Relaxed structures: P6/mmm SrAg5(10-10) on P6/mmm NbAu2(10-10)

1 cell of SrAg5(10-10) on 2 of NbAu2(10-10), with [0001] along [1-210]; the film is strained by +2.2% and −4.0% in the plane and +0.9% along its normal. The learned potential PET-MAD placed the film on the substrate, for up to three pairs of terminations. DFT then relaxed up to 6 Å on each side of the interface, with the rest of the substrate held and the rest of the film rigid, and the same atoms of each slab alone.

The interface (15 Ag, 12 Au, 6 Nb and 3 Sr atoms), relaxed in r2SCAN+rVV10:
36
Lattice="0 4.6504 0 -5.467 0 0 0 0 38.4" pbc="T T F"
Au -4.09 0.001 6.551
Au -1.356 0.001 6.551
Au -4.096 2.325 7.913
Au -1.362 2.325 7.913
Nb -5.462 0.005 9.197
Nb -2.729 0.005 9.197
Au -4.101 2.326 10.588
Au -1.368 2.326 10.588
Au -4.1 0 11.877
Au -1.367 0 11.877
Nb -2.733 2.325 13.261
Nb 0 2.325 13.27
Au -4.101 4.65 14.55
Au -1.366 4.65 14.55
Au -4.103 2.324 16.05
Au -1.362 2.324 16.047
Nb -2.733 4.649 17.088
Nb 0 4.649 17.08
Ag -2.721 2.322 18.675
Ag -5.455 2.321 18.89
Ag -4.08 4.646 19.707
Ag -1.371 4.646 19.708
Sr -2.723 2.313 21.884
Ag -5.456 4.628 22.079
Ag -5.457 2.301 23.692
Ag -4.093 4.63 24.516
Ag -1.358 4.627 24.509
Ag -2.724 2.3 25.332
Sr -5.456 2.301 27.001
Ag -2.723 4.626 27.001
Ag -2.728 2.301 28.654
Ag -4.095 4.626 29.465
Ag -1.37 4.627 29.479
Ag -5.456 2.299 30.257
Sr -2.72 2.304 31.917
Ag -5.463 4.627 31.907

The strained slab of P6/mmm SrAg5(10-10) alone (15 Ag and 3 Sr atoms), relaxed in r2SCAN+rVV10:
18
Lattice="0 4.6504 0 -5.467 0 0 0 0 26.88" pbc="T T F"
Ag -2.712 2.295 6.944
Ag -1.365 4.619 7.643
Ag -4.051 4.619 7.655
Ag -5.444 2.294 8.281
Sr -2.709 2.285 10.064
Ag -5.449 4.615 10.073
Ag -5.448 2.289 11.712
Ag -4.083 4.617 12.536
Ag -1.349 4.615 12.528
Ag -2.714 2.288 13.352
Sr -5.447 2.289 15.021
Ag -2.714 4.614 15.021
Ag -2.718 2.288 16.674
Ag -4.086 4.614 17.485
Ag -1.36 4.615 17.498
Ag -5.446 2.287 18.277
Sr -2.71 2.292 19.936
Ag -5.453 4.615 19.927

The interface (15 Ag, 12 Au, 6 Nb and 3 Sr atoms), relaxed in r2SCAN+rVV10:
36
Lattice="0 4.6504 0 -5.467 0 0 0 0 40.32" pbc="T T F"
Au -4.096 2.32 7.445
Au -1.362 2.32 7.445
Nb -5.466 4.649 8.818
Nb -2.733 4.649 8.818
Au -4.097 2.323 10.16
Au -1.363 2.323 10.16
Au -4.1 4.649 11.479
Au -1.366 4.649 11.479
Nb -2.733 2.325 12.815
Nb 0 2.325 12.815
Au -1.367 4.641 14.132
Au -4.1 0.037 14.185
Au -1.367 2.314 15.452
Au -4.1 2.376 15.669
Nb -2.669 0.022 16.758
Nb -0.065 0.022 16.758
Au -1.366 2.538 18.119
Au -4.1 1.586 18.507
Ag -1.365 0.269 19.571
Ag -2.686 2.708 20.66
Ag -0.044 2.709 20.661
Ag -4.098 0.381 21.135
Sr -1.365 0.479 22.945
Ag -4.098 2.802 23.018
Ag -4.099 0.475 24.657
Ag -2.735 2.804 25.481
Ag -0.001 2.801 25.474
Ag -1.366 0.474 26.297
Sr -4.098 0.475 27.966
Ag -1.365 2.8 27.966
Ag -1.37 0.474 29.619
Ag -2.737 2.8 30.43
Ag -0.012 2.801 30.443
Ag -4.098 0.473 31.222
Sr -1.362 0.478 32.882
Ag -4.105 2.801 32.872

The interface (15 Ag, 12 Au, 6 Nb and 3 Sr atoms), relaxed in r2SCAN+rVV10:
36
Lattice="0 4.6504 0 -5.467 0 0 0 0 40.32" pbc="T T F"
Au -4.096 2.32 7.375
Au -1.362 2.32 7.375
Nb -5.466 4.649 8.748
Nb -2.733 4.649 8.748
Au -4.097 2.323 10.09
Au -1.363 2.323 10.09
Au -4.1 4.649 11.409
Au -1.366 4.649 11.409
Nb -2.733 2.325 12.745
Nb 0 2.325 12.745
Au -4.093 0.011 14.059
Au -1.359 4.614 14.118
Au -4.09 2.338 15.366
Au -1.355 2.275 15.6
Nb -5.41 4.615 16.717
Nb -2.759 4.613 16.712
Au -4.089 1.995 18.046
Au -1.345 2.951 18.431
Ag -1.205 0.736 19.917
Sr -3.96 4.014 20.123
Ag -1.222 3.067 21.585
Ag -5.346 0.798 22.582
Ag -2.548 0.798 22.573
Ag -3.943 3.112 23.292
Ag -3.941 0.8 24.983
Sr -1.207 3.126 24.983
Ag -3.941 3.125 26.653
Ag -5.31 0.801 27.469
Ag -2.577 0.804 27.476
Ag -1.208 3.125 28.292
Ag -1.206 0.801 29.932
Sr -3.938 3.125 29.939
Ag -1.207 3.128 31.72
Ag -5.284 0.803 32.354
Ag -2.596 0.804 32.356
Ag -3.941 3.128 33.059

The strained slab of P6/mmm SrAg5(10-10) alone (15 Ag and 3 Sr atoms), relaxed in r2SCAN+rVV10:
18
Lattice="0 4.6504 0 -5.467 0 0 0 0 26.88" pbc="T T F"
Sr -3.855 3.156 6.937
Ag -1.134 0.83 6.967
Ag -1.123 3.155 8.62
Ag -5.217 0.83 9.385
Ag -2.496 0.83 9.393
Ag -3.86 3.155 10.21
Ag -3.86 0.829 11.86
Sr -1.126 3.155 11.86
Ag -3.861 3.154 13.53
Ag -5.229 0.83 14.346
Ag -2.496 0.833 14.353
Ag -1.127 3.154 15.169
Ag -1.125 0.83 16.809
Sr -3.858 3.154 16.816
Ag -1.126 3.157 18.597
Ag -5.203 0.833 19.231
Ag -2.516 0.833 19.233
Ag -3.861 3.158 19.937
